Relaxed surfaces of Y5Ta2O12 (C2/m)

Miller indices refer to the conventional cell with roughly a = 12.5 Å, b = 5.9 Å, c = 7.4 Å, beta = 107.5°. A slab's termination, or an adsorbate's site, needn't be the most stable one. Unless it was free, the lattice is the bulk crystal's, which may come from another functional.

A (11-2) slab with N added as an adsorbate (1 N, 36 O, 6 Ta and 15 Y atoms), relaxed in RPBE with the first 37 atoms held:
58
Lattice="6.9302 0 0 -0.1666 12.0941 0 0 0 24.0798" pbc="T T F"
O 0.534 10.95 6.463
O 6.815 8.161 6.787
O 3.254 10.185 6.764
O 3.443 2.319 6.962
O 6.709 4.203 7.033
Ta 1.503 9.285 7.009
O 2.541 7.59 7.117
Y 4.002 0.226 7.597
Y 1.336 2.69 7.645
Y 4.554 4.21 7.705
Y 0.642 6.161 7.737
Y 4.612 8.42 7.752
O 6.214 1.117 7.881
Ta 0.142 11.496 8.337
O 2.251 4.533 8.427
O 5.355 6.344 8.422
O 2.012 0.442 8.511
O 5.398 10.499 8.508
O 1.251 9.721 8.857
O 5.004 3.258 9.566
O 0.842 2.462 9.933
O 4.387 0.449 9.971
Ta 6.023 1.551 10.023
O 0.896 6.64 9.979
O 4.094 8.488 10.016
O -0.009 11.871 10.439
Y 1.614 4.537 10.654
Y 5.657 6.873 10.702
Y 1.86 8.646 10.79
Y 2.273 0.661 10.926
Y 4.993 10.419 10.878
O 3.729 5.421 11.141
O 3.045 2.736 11.647
Ta 4.794 3.647 11.557
O 6.43 4.749 11.609
O 6.557 8.804 11.564
O 2.825 10.652 11.601
O 5.8 1.948 12.037
O 2.452 7.603 12.799
O 1.623 0.719 13.149
O 1.876 4.812 13.113
O 5.188 6.807 13.084
O 5.288 11.019 13.125
Ta 3.528 5.864 13.443
O 4.591 4.092 13.527
Y 5.961 8.928 13.843
Y 3.075 11.209 13.836
Y 6.264 1.01 13.894
Y 2.535 2.56 13.94
Y 6.774 5.035 13.989
O 1.11 9.819 14.45
O 4.104 1.068 14.554
O 0.41 2.945 14.606
Ta 2.125 8.141 14.621
O 0.33 7.245 14.791
O 3.783 9.297 14.78
N 3.055 6.602 15.307
O 3.778 5.44 15.437

A (11-2) slab (36 O, 6 Ta and 15 Y atoms), relaxed in RPBE with the first 37 atoms held:
57
Lattice="6.9302 0 0 -0.1666 12.0941 0 0 0 24.0798" pbc="T T F"
O 0.534 10.95 6.463
O 6.815 8.161 6.787
O 3.254 10.185 6.764
O 3.443 2.319 6.962
O 6.709 4.203 7.033
Ta 1.503 9.285 7.009
O 2.541 7.59 7.117
Y 4.002 0.226 7.597
Y 1.336 2.69 7.645
Y 4.554 4.21 7.705
Y 0.642 6.161 7.737
Y 4.612 8.42 7.752
O 6.214 1.117 7.881
Ta 0.142 11.496 8.337
O 2.251 4.533 8.427
O 5.355 6.344 8.422
O 2.012 0.442 8.511
O 5.398 10.499 8.508
O 1.251 9.721 8.857
O 5.004 3.258 9.566
O 0.842 2.462 9.933
O 4.387 0.449 9.971
Ta 6.023 1.551 10.023
O 0.896 6.64 9.979
O 4.094 8.488 10.016
O -0.009 11.871 10.439
Y 1.614 4.537 10.654
Y 5.657 6.873 10.702
Y 1.86 8.646 10.79
Y 2.273 0.661 10.926
Y 4.993 10.419 10.878
O 3.729 5.421 11.141
O 3.045 2.736 11.647
Ta 4.794 3.647 11.557
O 6.43 4.749 11.609
O 6.557 8.804 11.564
O 2.825 10.652 11.601
O 5.813 1.901 12.022
O 2.471 7.567 12.724
O 1.877 4.752 13.069
O 5.254 6.79 13.072
O 1.641 0.66 13.157
Ta 3.583 5.785 13.242
O 5.294 10.941 13.164
O 4.607 4.077 13.707
Y 6.037 8.868 13.829
Y 3.08 11.128 13.845
Y 6.264 0.981 13.888
Y 2.554 2.502 13.94
Y 6.819 4.968 13.988
O 1.18 9.695 14.461
O 4.109 0.989 14.56
O 0.449 2.877 14.625
Ta 2.218 8.003 14.57
O 0.467 7.102 14.82
O 3.834 9.125 14.798
O 3.187 6.338 15.112

A (11-2) slab with H added as an adsorbate (1 H, 36 O, 6 Ta and 15 Y atoms), relaxed in RPBE with the first 37 atoms held:
58
Lattice="6.9302 0 0 -0.1666 12.0941 0 0 0 24.0798" pbc="T T F"
O 0.534 10.95 6.463
O 6.815 8.161 6.787
O 3.254 10.185 6.764
O 3.443 2.319 6.962
O 6.709 4.203 7.033
Ta 1.503 9.285 7.009
O 2.541 7.59 7.117
Y 4.002 0.226 7.597
Y 1.336 2.69 7.645
Y 4.554 4.21 7.705
Y 0.642 6.161 7.737
Y 4.612 8.42 7.752
O 6.214 1.117 7.881
Ta 0.142 11.496 8.337
O 2.251 4.533 8.427
O 5.355 6.344 8.422
O 2.012 0.442 8.511
O 5.398 10.499 8.508
O 1.251 9.721 8.857
O 5.004 3.258 9.566
O 0.842 2.462 9.933
O 4.387 0.449 9.971
Ta 6.023 1.551 10.023
O 0.896 6.64 9.979
O 4.094 8.488 10.016
O -0.009 11.871 10.439
Y 1.614 4.537 10.654
Y 5.657 6.873 10.702
Y 1.86 8.646 10.79
Y 2.273 0.661 10.926
Y 4.993 10.419 10.878
O 3.729 5.421 11.141
O 3.045 2.736 11.647
Ta 4.794 3.647 11.557
O 6.43 4.749 11.609
O 6.557 8.804 11.564
O 2.825 10.652 11.601
O 5.795 1.944 12.041
O 2.481 7.587 12.662
O 1.633 0.68 13.147
O 1.859 4.798 13.072
O 5.244 6.807 13.078
Ta 3.416 6.052 13.25
O 5.297 10.941 13.159
O 4.516 4.2 13.554
Y 6.043 8.856 13.807
Y 3.089 11.134 13.828
Y 6.269 0.995 13.895
Y 2.538 2.556 13.913
Y 6.764 5.022 13.945
O 4.106 1.026 14.518
O 1.17 9.746 14.523
O 0.406 2.915 14.582
O 0.48 7.147 14.829
O 3.809 9.132 14.803
O 3.149 6.439 15.092
Ta 2.119 8.195 15.163
H 1.977 8.462 16.926

A (11-2) slab (36 O, 6 Ta and 15 Y atoms), relaxed in RPBE with the first 37 atoms held:
57
Lattice="6.9302 0 0 -0.1666 12.0941 0 0 0 24.0798" pbc="T T F"
O 0.534 10.95 6.463
O 6.815 8.161 6.787
O 3.254 10.185 6.764
O 3.443 2.319 6.962
O 6.709 4.203 7.033
Ta 1.503 9.285 7.009
O 2.541 7.59 7.117
Y 4.002 0.226 7.597
Y 1.336 2.69 7.645
Y 4.554 4.21 7.705
Y 0.642 6.161 7.737
Y 4.612 8.42 7.752
O 6.214 1.117 7.881
Ta 0.142 11.496 8.337
O 2.251 4.533 8.427
O 5.355 6.344 8.422
O 2.012 0.442 8.511
O 5.398 10.499 8.508
O 1.251 9.721 8.857
O 5.004 3.258 9.566
O 0.842 2.462 9.933
O 4.387 0.449 9.971
Ta 6.023 1.551 10.023
O 0.896 6.64 9.979
O 4.094 8.488 10.016
O -0.009 11.871 10.439
Y 1.614 4.537 10.654
Y 5.657 6.873 10.702
Y 1.86 8.646 10.79
Y 2.273 0.661 10.926
Y 4.993 10.419 10.878
O 3.729 5.421 11.141
O 3.045 2.736 11.647
Ta 4.794 3.647 11.557
O 6.43 4.749 11.609
O 6.557 8.804 11.564
O 2.825 10.652 11.601
O 5.796 1.943 12.04
O 2.492 7.57 12.63
O 1.63 0.682 13.145
O 1.86 4.795 13.077
O 5.248 6.804 13.084
O 5.293 10.941 13.159
Ta 3.421 6.046 13.254
O 4.519 4.197 13.555
Y 6.037 8.86 13.816
Y 3.085 11.136 13.833
Y 6.267 0.994 13.896
Y 2.535 2.554 13.914
Y 6.766 5.025 13.951
O 4.104 1.027 14.519
O 0.403 2.914 14.585
O 1.154 9.764 14.551
O 3.807 9.144 14.826
O 0.466 7.151 14.854
O 3.144 6.443 15.093
Ta 2.111 8.201 15.142

A (11-2) slab with O added as an adsorbate (37 O, 6 Ta and 15 Y atoms), relaxed in RPBE with the first 37 atoms held:
58
Lattice="6.9302 0 0 -0.1666 12.0941 0 0 0 24.0798" pbc="T T F"
O 0.534 10.95 6.463
O 6.815 8.161 6.787
O 3.254 10.185 6.764
O 3.443 2.319 6.962
O 6.709 4.203 7.033
Ta 1.503 9.285 7.009
O 2.541 7.59 7.117
Y 4.002 0.226 7.597
Y 1.336 2.69 7.645
Y 4.554 4.21 7.705
Y 0.642 6.161 7.737
Y 4.612 8.42 7.752
O 6.214 1.117 7.881
Ta 0.142 11.496 8.337
O 2.251 4.533 8.427
O 5.355 6.344 8.422
O 2.012 0.442 8.511
O 5.398 10.499 8.508
O 1.251 9.721 8.857
O 5.004 3.258 9.566
O 0.842 2.462 9.933
O 4.387 0.449 9.971
Ta 6.023 1.551 10.023
O 0.896 6.64 9.979
O 4.094 8.488 10.016
O -0.009 11.871 10.439
Y 1.614 4.537 10.654
Y 5.657 6.873 10.702
Y 1.86 8.646 10.79
Y 2.273 0.661 10.926
Y 4.993 10.419 10.878
O 3.729 5.421 11.141
O 3.045 2.736 11.647
Ta 4.794 3.647 11.557
O 6.43 4.749 11.609
O 6.557 8.804 11.564
O 2.825 10.652 11.601
O 5.787 1.942 11.936
O 2.5 7.557 12.569
O 1.582 0.716 13.066
O 1.864 4.789 13.061
O 5.25 6.772 13.061
O 5.308 11.004 13.09
Ta 3.401 6.093 13.281
O 4.536 4.137 13.47
Y 3.066 11.07 13.845
Y 6.224 0.974 13.913
Y 2.483 2.548 13.913
Y 6.07 8.857 13.88
Y 6.795 5.113 13.987
O 4.081 1.038 14.469
O 1.161 9.799 14.503
O 0.365 2.9 14.55
O 3.864 9.168 14.75
O 0.449 7.145 14.801
O 3.162 6.421 15.093
Ta 2.121 8.246 15.332
O 1.994 8.516 17.052

A (11-2) slab with CO added as an adsorbate (1 C, 37 O, 6 Ta and 15 Y atoms), relaxed in RPBE with the first 37 atoms held:
59
Lattice="6.9302 0 0 -0.1666 12.0941 0 0 0 24.0798" pbc="T T F"
O 0.534 10.95 6.463
O 6.815 8.161 6.787
O 3.254 10.185 6.764
O 3.443 2.319 6.962
O 6.709 4.203 7.033
Ta 1.503 9.285 7.009
O 2.541 7.59 7.117
Y 4.002 0.226 7.597
Y 1.336 2.69 7.645
Y 4.554 4.21 7.705
Y 0.642 6.161 7.737
Y 4.612 8.42 7.752
O 6.214 1.117 7.881
Ta 0.142 11.496 8.337
O 2.251 4.533 8.427
O 5.355 6.344 8.422
O 2.012 0.442 8.511
O 5.398 10.499 8.508
O 1.251 9.721 8.857
O 5.004 3.258 9.566
O 0.842 2.462 9.933
O 4.387 0.449 9.971
Ta 6.023 1.551 10.023
O 0.896 6.64 9.979
O 4.094 8.488 10.016
O -0.009 11.871 10.439
Y 1.614 4.537 10.654
Y 5.657 6.873 10.702
Y 1.86 8.646 10.79
Y 2.273 0.661 10.926
Y 4.993 10.419 10.878
O 3.729 5.421 11.141
O 3.045 2.736 11.647
Ta 4.794 3.647 11.557
O 6.43 4.749 11.609
O 6.557 8.804 11.564
O 2.825 10.652 11.601
O 5.795 1.944 12.039
O 2.456 7.635 12.804
O 1.628 0.692 13.138
O 1.855 4.805 13.056
O 5.244 6.816 13.059
O 5.282 10.956 13.141
Ta 3.45 6.014 13.283
O 4.525 4.187 13.558
Y 6.055 8.892 13.805
Y 3.062 11.143 13.826
Y 6.259 0.988 13.894
Y 2.533 2.555 13.915
Y 6.772 5.017 13.954
O 1.147 9.78 14.398
O 4.097 1.032 14.521
O 0.404 2.914 14.584
O 0.465 7.121 14.846
O 3.84 9.154 14.825
Ta 2.151 8.149 14.956
O 3.229 6.314 15.113
C 2.031 8.391 17.107
O 2.018 8.44 18.272

A (11-2) slab with CO added as an adsorbate (1 C, 37 O, 6 Ta and 15 Y atoms), relaxed in RPBE with the first 37 atoms held:
59
Lattice="6.9302 0 0 -0.1666 12.0941 0 0 0 24.0798" pbc="T T F"
O 0.534 10.95 6.463
O 6.815 8.161 6.787
O 3.254 10.185 6.764
O 3.443 2.319 6.962
O 6.709 4.203 7.033
Ta 1.503 9.285 7.009
O 2.541 7.59 7.117
Y 4.002 0.226 7.597
Y 1.336 2.69 7.645
Y 4.554 4.21 7.705
Y 0.642 6.161 7.737
Y 4.612 8.42 7.752
O 6.214 1.117 7.881
Ta 0.142 11.496 8.337
O 2.251 4.533 8.427
O 5.355 6.344 8.422
O 2.012 0.442 8.511
O 5.398 10.499 8.508
O 1.251 9.721 8.857
O 5.004 3.258 9.566
O 0.842 2.462 9.933
O 4.387 0.449 9.971
Ta 6.023 1.551 10.023
O 0.896 6.64 9.979
O 4.094 8.488 10.016
O -0.009 11.871 10.439
Y 1.614 4.537 10.654
Y 5.657 6.873 10.702
Y 1.86 8.646 10.79
Y 2.273 0.661 10.926
Y 4.993 10.419 10.878
O 3.729 5.421 11.141
O 3.045 2.736 11.647
Ta 4.794 3.647 11.557
O 6.43 4.749 11.609
O 6.557 8.804 11.564
O 2.825 10.652 11.601
O 5.81 1.9 12.022
O 2.478 7.583 12.727
O 1.65 0.657 13.145
O 1.87 4.761 13.088
O 5.247 6.793 13.076
Ta 3.575 5.784 13.242
O 5.298 10.942 13.155
O 4.59 4.088 13.707
Y 6.036 8.868 13.826
Y 3.087 11.139 13.842
Y 6.274 0.967 13.879
Y 2.557 2.5 13.934
Y 6.802 4.957 14.065
O 1.192 9.724 14.442
O 4.117 0.994 14.556
O 0.457 2.839 14.616
Ta 2.217 8.033 14.565
O 0.47 7.155 14.816
O 3.84 9.144 14.809
O 3.182 6.361 15.097
C 6.105 4.855 16.697
O 5.876 4.738 17.813

A (11-2) slab (48 O, 8 Ta and 20 Y atoms), relaxed in r2SCAN with the first 36 atoms held:
76
Lattice="6.843 0 0 -0.1616 11.9321 0 0 0 27.074" pbc="T T F"
O 0.835 2.438 11.136
O 4.327 0.456 11.162
Ta 5.944 1.546 11.221
O 0.885 6.568 11.177
O 4.039 8.388 11.215
O -0.016 11.723 11.634
Y 1.593 4.49 11.85
Y 5.581 6.798 11.89
Y 1.835 8.548 11.977
Y 2.239 0.674 12.105
Y 4.932 10.299 12.065
O 3.686 5.374 12.32
Ta 4.73 3.618 12.734
O 6.474 8.709 12.74
O 2.997 2.727 12.819
O 6.348 4.708 12.793
O 2.785 10.529 12.777
O 5.732 1.932 13.185
O 2.439 7.507 13.889
O 1.696 0.73 14.335
O 1.823 4.73 14.281
Ta 3.44 5.82 14.34
O 5.174 6.712 14.255
O 5.224 10.842 14.297
O 4.485 4.065 14.754
Y 5.932 8.765 14.969
Y 3.077 11.072 15.009
Y 6.336 0.89 15.097
Y 2.59 2.641 15.184
Y 6.578 4.948 15.224
O 1.182 9.648 15.44
O 4.132 1.051 15.859
O 0.442 2.871 15.897
O 0.493 7.001 15.938
Ta 2.226 7.893 15.853
O 3.844 8.983 15.912
O 0.53 10.811 7.744
O 6.722 8.073 8.021
O 3.209 10.054 7.996
O 3.394 2.299 8.2
O 6.622 4.162 8.268
Ta 1.476 9.176 8.252
O 2.493 7.504 8.394
Y 3.948 0.232 8.821
Y 1.305 2.661 8.869
Y 4.476 4.189 8.916
Y 0.64 6.088 8.973
Y 4.559 8.329 8.985
O 6.137 1.138 9.064
O 2.223 4.496 9.644
O 5.285 6.28 9.641
Ta 0.11 11.413 9.584
O 1.974 0.461 9.727
O 5.312 10.392 9.714
O 1.212 9.623 10.055
O 4.919 3.295 10.771
O 3.251 6.143 16.303
O -0.046 11.748 17.019
O 6.197 8.978 17.347
O 2.885 3.159 17.433
O 5.948 4.943 17.43
O 2.697 10.979 17.36
Ta 1.056 9.958 17.49
O 2.034 8.301 18.01
Y 3.611 1.11 18.089
Y 0.687 3.35 18.101
Y 3.695 5.25 18.158
Y 0.023 6.778 18.205
Y 4.223 9.207 18.253
O 5.678 1.934 18.68
Ta 6.695 0.262 18.822
O 1.549 5.277 18.806
O 4.776 7.14 18.874
O 1.449 1.366 19.053
O 4.8 11.317 19.078
O 0.636 10.56 19.33

A (310) slab (48 O, 8 Ta and 20 Y atoms), relaxed in r2SCAN with the first 36 atoms held:
76
Lattice="7.373 0 0 1.8531 10.5798 0 0 0 30.0616" pbc="T T F"
O 7.348 0.201 12.461
O 3.699 0.205 12.616
Ta 3.686 3.681 12.607
O 3.674 7.235 12.65
O 7.398 7.091 12.705
Y 1.744 8.596 13.085
Y 5.684 8.551 13.152
O 2.259 4.854 13.406
O 5.114 4.864 13.391
Y 7.373 4.859 13.398
Y 1.689 1.167 13.644
Y 5.629 1.122 13.711
O 3.699 2.483 14.146
O 7.348 2.627 14.091
Ta 3.686 6.037 14.19
O 3.674 9.513 14.181
O 7.398 9.516 14.335
O 2.248 7.282 15.04
O 5.125 7.295 15.021
O 7.348 5.06 15.727
O 1.821 1.514 15.915
O 3.699 5.063 15.881
Ta 3.686 8.54 15.872
O 5.545 1.37 15.97
Y 3.831 2.829 16.418
Y 7.263 2.875 16.351
O 2.259 9.712 16.671
O 5.114 9.722 16.656
Y 7.373 9.717 16.663
Y 1.689 6.026 16.909
Y 5.629 5.981 16.976
O 1.821 3.792 17.446
O 3.699 7.341 17.412
O 7.348 7.485 17.357
Ta 1.833 0.316 17.455
O 5.545 3.795 17.6
O 4.09 8.138 8.641
O 6.948 8.11 8.628
Ta 5.54 9.053 9.319
O 3.651 2.484 9.45
O 7.413 2.221 9.5
O 1.823 5.8 9.492
Y 1.709 3.697 9.942
O 4.991 0.002 9.965
Y 5.697 3.436 10.013
O 4.162 10.548 10.018
Y 7.374 0.105 10.282
Y 3.439 6.92 10.376
Y 7.571 6.892 10.424
O 1.811 8.412 10.84
Ta 3.631 1.192 10.877
O 3.882 4.685 10.908
O 5.539 8.048 10.896
O 7.194 4.698 10.989
O 5.191 2.32 11.753
O 2.148 2.413 11.757
O 3.371 1.584 18.305
O 0.329 1.676 18.309
O 7.552 9.879 19.073
Ta 1.889 2.804 19.184
O 5.562 6.164 19.221
O 1.834 6.529 19.166
O 3.491 9.891 19.154
Y 7.175 7.684 19.637
Y 3.934 7.656 19.686
Y 5.519 3.892 19.78
Y 7.196 0.561 20.048
O 3.211 4.028 20.043
Y 3.811 0.299 20.12
O 7.902 3.994 20.097
O 1.869 1.512 20.612
O 5.48 1.776 20.562
O 5.55 8.776 20.569
Ta 1.833 5.523 20.742
O 3.283 6.438 21.42
O 7.798 6.466 21.434

A (110) slab (48 O, 8 Ta and 20 Y atoms), relaxed in r2SCAN with the first 26 atoms held:
76
Lattice="7.373 0 0 -3.6668 13.1746 0 0 0 25.7967" pbc="T T F"
Y 0.11 5.788 11.318
Y 3.542 5.86 11.282
Y -1.978 12.448 11.282
Y 1.963 12.375 11.318
Ta 3.686 1.971 11.627
Ta -1.833 8.558 11.627
O 3.699 0.167 12.37
O -0.025 0.319 12.394
O -1.821 6.754 12.37
O 1.828 6.906 12.394
Y 0 2.601 12.898
O 2.259 2.593 12.902
O 5.114 2.609 12.894
O -0.406 9.197 12.894
Y 1.853 9.189 12.898
O 4.112 9.18 12.902
O 0.025 4.883 13.403
O 3.674 5.036 13.426
O 1.878 11.471 13.403
O -1.845 11.623 13.426
Ta 3.686 3.232 14.17
Ta -1.833 9.819 14.17
Y 5.684 5.929 14.515
Y 1.744 6.002 14.479
Y 0.164 12.517 14.515
Y 3.597 12.589 14.479
O 2.114 0.144 7.63
O 5.178 0.236 7.577
Y -0.043 0.414 8.015
O 1.878 9.971 8.027
O -1.819 9.041 8.154
O -0.014 2.504 8.269
O 3.636 2.554 8.285
Ta 3.659 0.635 8.546
Ta -1.796 7.498 9.2
Y 0.211 10.083 9.219
Y 5.603 3.318 9.319
Y 3.506 10.013 9.258
Y 1.733 3.369 9.37
O 5.583 5.592 9.519
O 3.682 12.242 9.746
O 0.008 12.218 9.784
O 1.825 5.41 9.985
O -0.208 7.939 10.226
O 3.938 7.887 10.201
O 2.281 1.346 10.329
O 5.036 1.318 10.274
O 3.777 3.697 10.741
O -1.866 10.259 10.686
O -0.104 3.569 10.84
O 1.882 10.195 10.817
O -0.029 1.595 14.98
O 1.957 8.22 14.957
O 3.719 1.53 15.11
O -1.924 8.093 15.055
O -0.427 10.444 15.468
O 4.19 10.472 15.522
O 2.061 3.85 15.571
O 5.289 3.902 15.596
O 0.028 6.38 15.812
O -1.822 12.746 16.012
O 1.877 12.722 16.051
O 3.643 6.197 16.278
Y 0.12 8.421 16.427
Y 5.72 1.776 16.538
Y 3.623 8.472 16.478
Y 1.642 1.707 16.577
Ta 3.649 4.292 16.597
Ta -1.806 11.155 17.251
O -1.783 9.235 17.512
O 1.867 9.285 17.527
O 3.672 2.749 17.643
O -0.024 1.818 17.769
Y 1.897 11.375 17.782
O -0.261 11.645 18.166
O 4.048 11.553 18.22

A (11-1) slab (36 O, 6 Ta and 15 Y atoms), relaxed in r2SCAN with the first 19 atoms held:
57
Lattice="6.843 0 0 2.3424 8.2689 0 0 0 27.6008" pbc="T T F"
Y 6.439 7.34 12.151
O 3.389 1.25 12.312
O 3.735 4.467 12.423
O 7.843 5.341 12.383
Ta 2.734 6.2 12.641
O 8.532 7.981 12.92
O 6.543 2.921 13.034
Y 1.242 1.193 13.059
O 4.351 7.187 13.107
Y 4.339 2.782 13.8
Y 7.436 4.37 14.542
O 6.669 6.645 14.494
O 2.135 2.643 14.567
O 2.488 5.851 14.681
Ta 8.287 7.632 14.96
O 0.835 0.222 15.217
O 4.943 1.096 15.178
O 5.289 4.314 15.288
Y 4.581 6.491 15.449
O 3.639 3.331 6.966
O 6.692 4.591 7.68
Y 2.105 4.843 7.722
O 6.01 1.794 7.879
Ta 5.209 3.436 7.948
O 8.253 6.828 7.993
O 4.195 5.402 8.471
Y 6.077 6.856 8.624
O 2.237 0.196 8.723
Y 6.865 0.152 9.195
O 2.236 4.011 9.826
O 4.912 3.222 9.891
Y 3.098 1.626 10.106
O 6.974 8.214 10.137
Ta 3.855 5.05 10.462
O 5.722 5.708 10.638
O 2.907 6.757 10.676
O 0.957 1.678 10.827
Y 7.013 3.731 11.028
Y 1.664 1.832 16.573
O 7.721 3.885 16.774
O 8.114 7.075 16.925
O 5.298 8.124 16.963
Ta 4.823 0.513 17.139
Y 5.58 3.937 17.495
O 4.046 5.618 17.464
O 3.766 2.341 17.709
O 6.442 1.552 17.775
Y 1.813 5.411 18.406
O 6.441 5.367 18.878
Y 4.943 6.976 18.976
O 4.483 0.161 19.13
O 2.768 7.004 19.608
Ta 3.469 2.127 19.653
O 2.668 3.769 19.722
Y 6.573 0.72 19.879
O 1.986 0.973 19.921
O 5.039 2.232 20.635

A (001) slab (24 O, 4 Ta and 10 Y atoms), relaxed in r2SCAN with the first 16 atoms held:
38
Lattice="5.854 0 0 -2.927 6.1854 0 0 0 28.1813" pbc="T T F"
Y 2.927 2.759 11.575
O -1.461 4.441 12.015
O 1.461 4.441 12.015
Y 0 0 12.536
O 1.466 1.744 13.057
O 4.388 1.744 13.057
Y 0 3.427 13.497
O 0 5.523 14.684
O 2.927 5.517 14.694
Y 2.927 1.653 14.825
O -1.372 3.227 15.458
O 1.372 3.227 15.458
Ta -1.508 5.081 16.053
Ta 1.508 5.081 16.053
O 1.555 0.749 16.648
O 4.299 0.749 16.648
O 0 1.523 7.686
O 2.927 1.707 7.712
Y 2.927 3.897 8.198
O -1.393 5.39 8.5
O 1.393 5.39 8.5
Ta 1.429 1.059 8.921
Ta 4.425 1.059 8.921
O 1.547 2.948 9.664
O 4.307 2.948 9.664
O 0 0.718 10.304
O 2.927 0.681 10.308
Y 0 4.53 10.256
Y 0 2.312 17.257
O 0 4.618 17.427
O 2.927 4.586 17.395
Y 2.927 0.455 18.714
O 1.447 2.224 19.122
O 4.407 2.224 19.122
Y 2.927 4.019 19.461
O -1.575 5.699 19.956
O 1.575 5.699 19.956
Y 0 1.094 20.394

A (31-2) slab (48 O, 8 Ta and 20 Y atoms), relaxed in r2SCAN with the first 28 atoms held:
76
Lattice="8.5943 0 0 0.1287 10.7401 0 0 0 26.8418" pbc="T T F"
Ta 7.737 3 11.372
O 6.308 1.53 11.743
O 3.124 0.996 11.864
O 7.406 6.503 11.875
Y 3.987 9.525 12.041
O 0.441 1.806 12.207
O 4.722 7.313 12.218
O 1.539 6.779 12.339
Ta 0.109 5.309 12.71
O 7.31 3.914 13.114
Y 3.48 5.549 13.06
Y 7.494 0.182 13.212
O 4.12 3.374 13.242
O 8.34 8.736 13.169
Y 2.217 2.15 13.629
O 5.72 9.698 13.6
O 1.5 4.336 13.673
O 2.53 9.157 13.728
Y 6.36 7.523 13.782
Ta 1.136 7.762 14.132
O 8.301 6.292 14.503
O 0.676 0.525 14.635
O 5.118 5.759 14.624
Y 5.853 3.547 14.801
O 6.587 1.335 14.978
O 2.435 6.569 14.966
O 3.404 0.802 15.098
Ta 2.103 10.072 15.47
O 4.485 9.702 7.572
Y 3.592 1.17 7.868
O 1.956 0.005 8.338
O 7.143 10.246 8.296
Y 2.643 8.615 8.57
Ta 5.812 8.877 8.734
O 4.489 7.423 8.976
O 5.239 1.54 9.203
O 1.418 6.916 9.158
O 2.721 2.607 9.368
O 7.089 7.586 9.355
Y 2.07 4.849 9.508
O 8.194 1.938 9.596
Ta 6.815 0.644 9.843
O 5.479 9.791 10.321
Y 1.46 0.735 10.371
O 6.299 4.006 10.517
Y 5.646 6.157 10.487
O 2.249 9.26 10.609
Y 0.263 8.042 10.817
O 0.564 4.415 10.928
O 3.704 4.94 10.853
O 8.183 10.26 10.899
Y 4.412 2.737 11.018
Y 5.428 10.335 15.824
O 1.657 2.812 15.942
O 0.682 8.657 15.913
Y 0.983 5.03 16.025
O 6.136 8.132 15.989
O 7.591 3.812 16.233
O 3.541 9.066 16.325
Y 4.194 6.915 16.355
Y 8.251 1.596 16.471
O 4.361 3.28 16.521
Ta 2.896 1.688 16.998
O 1.517 0.394 17.246
Y 7.77 8.223 17.334
O 2.751 5.485 17.487
O 7.119 10.464 17.473
O 4.472 0.792 17.638
O 8.422 6.156 17.684
O 5.351 5.649 17.866
Ta 4.028 4.195 18.108
Y 7.197 4.457 18.272
O 7.755 2.326 18.504
O 2.697 2.826 18.546
Y 6.12 1.161 18.974
O 5.355 3.369 19.269

A (110) slab (24 O, 4 Ta and 10 Y atoms), relaxed in r2SCAN with the first 15 atoms held:
38
Lattice="6.843 0 0 -1.9966 7.0975 0 0 0 25.2883" pbc="T T F"
O 2.33 2.548 10.641
O 1.393 6.152 10.776
Y 0.242 1.823 11.282
Y -0.755 5.636 11.318
Ta 3.948 3.015 11.627
O 5.681 3.515 12.37
O 4.546 6.987 12.394
O 3.735 1.472 12.902
O 2.946 4.216 12.894
Y 2.342 6.393 12.898
O 1 2.173 13.426
O 0.139 5.8 13.403
Ta 2.734 2.674 14.17
Y 0.593 0.053 14.479
Y -0.404 3.866 14.515
O 6.157 2.026 7.628
O 5.347 5.001 7.593
Y 4.463 6.975 8.052
O 3.448 2.868 8.228
O 2.446 6.411 8.25
Ta 5.284 3.399 8.541
Y 3.19 0.789 9.33
Y 2.089 4.486 9.317
O 0.978 0.257 9.727
O -0.014 3.829 9.768
O 4.973 1.853 10.278
O 4.21 4.504 10.25
O 3.261 6.727 14.952
O 4.372 3.056 15.095
O 2.51 0.959 15.579
O 1.695 4.05 15.55
O -1.231 5.409 15.788
O -0.116 1.93 16.214
Y 3.655 5.043 16.546
Y 4.667 1.089 16.589
Ta 1.708 2.401 16.598
O 3.188 2.789 17.656
O 3.079 6.585 17.768

A (311) slab (48 O, 8 Ta and 20 Y atoms), relaxed in r2SCAN with the first 32 atoms held:
76
Lattice="9.4144 0 0 -4.009 9.9646 0 0 0 25.6214" pbc="T T F"
O -1.26 8.286 10.676
Ta 5.276 5.319 10.754
O 7.135 2.295 10.947
O 2.34 2.411 10.875
O 3.212 5.543 10.933
Y 0.086 2.162 11.342
Y -0.369 6.27 11.453
Y 3.186 0.415 11.564
O 0.931 0.166 12.031
O 5.551 0.281 11.959
O 5.465 6.998 11.973
O 0.523 4.255 12.231
Ta 3.401 7.222 12.152
O 1.4 7.397 12.292
O 5.201 4.258 12.39
Y 2.774 3.929 12.541
Y 6.272 2.341 13.08
O 3.844 2.013 13.232
O 3.636 8.838 13.329
O 8.523 2.016 13.391
Ta 1.636 9.013 13.469
O -1.3 6.105 13.59
O -0.428 9.237 13.648
O 3.495 5.99 13.662
Y 5.86 5.856 14.057
Y 0 0 14.168
Y -0.455 4.109 14.279
O 5.833 0.727 14.688
O 6.706 3.86 14.746
O 1.911 3.975 14.674
Ta 3.77 0.951 14.868
O -3.117 7.949 14.946
O 1.549 2.356 7.443
O -1.722 4.557 7.812
Y 0.472 4.478 7.955
Ta 0.52 0.956 8.184
O 6.579 1.914 8.249
O 2.607 4.744 8.192
O -2.487 9.356 8.225
O 1.797 8.61 8.378
Y -0.319 8.51 8.713
Y 3.281 2.701 8.892
Y 2.806 6.758 8.941
Ta 7.13 3.396 9.162
O -0.284 2.949 9.251
O 0.47 6.341 9.27
O 5.092 6.664 9.363
O 4.101 0.598 9.507
O 5.13 3.811 9.544
O 8.795 0.391 9.603
Y 6.43 0.302 9.774
Y 5.895 8.569 10.352
O 7.189 5.124 10.594
O 3.439 8.318 10.599
O 1.856 1.147 15.028
O 1.597 7.917 15.022
Y -0.858 7.666 15.269
Y 2.616 5.968 15.847
O 0.25 5.88 16.019
O 3.916 2.459 16.077
O 4.944 5.672 16.115
O -0.055 9.571 16.258
O -0.085 3.322 16.37
O 4.566 9.894 16.352
Ta 1.916 2.875 16.459
Y 5.764 3.569 16.73
Y 2.23 9.477 16.681
Y 5.356 7.726 16.909
O 3.239 7.625 17.243
O 6.439 1.526 17.43
O 2.466 4.356 17.372
Ta -0.889 5.314 17.438
O -1.891 6.879 17.397
Y 8.574 1.792 17.666
O 1.353 1.713 17.809
O 7.497 3.914 18.179
